Relaxed surfaces of LiAlB4 (P6/mmm)

Miller indices refer to the conventional cell with roughly a = 3.0 Å, c = 6.5 Å. A slab's termination, or an adsorbate's site, needn't be the most stable one. Unless it was free, the lattice is the bulk crystal's, which may come from another functional.

A (0001) slab (4 Al, 16 B and 4 Li atoms), relaxed in r2SCAN:
24
Lattice="2.991 0 0 0 5.1805 0 0 0 27.4602" pbc="T T F"
Li 0 0 7.431
B 1.495 0.875 8.833
B 0 1.73 8.84
B 0 3.45 8.84
B 1.495 4.305 8.833
Al 0 0 10.409
Al 1.495 2.59 10.377
B 0 1.726 11.946
B 0 3.455 11.946
B 1.495 0.861 11.965
B 1.495 4.319 11.965
Li 0 0 13.727
Li 1.495 2.59 13.734
B 1.495 0.865 15.514
B 0 1.729 15.495
B 0 3.451 15.495
B 1.495 4.316 15.514
Al 0 0 17.083
Al 1.495 2.59 17.052
B 1.495 0.86 18.62
B 0 1.715 18.627
B 0 3.465 18.627
B 1.495 4.32 18.62
Li 1.495 2.59 20.029

A (0001) slab (2 Al, 8 B and 2 Li atoms), relaxed in r2SCAN with the first 6 atoms held:
12
Lattice="2.991 0 0 -1.4955 2.5903 0 0 0 25.6747" pbc="T T F"
B 1.495 0.863 10.159
B 0 1.727 10.159
Li 0 0 11.945
B 1.495 0.863 13.73
B 0 1.727 13.73
Al 0 0 15.295
B 1.495 0.863 7.066
B 0 1.727 7.066
Al 0 0 8.583
B 1.495 0.863 16.881
B 0 1.727 16.881
Li 0 0 18.345
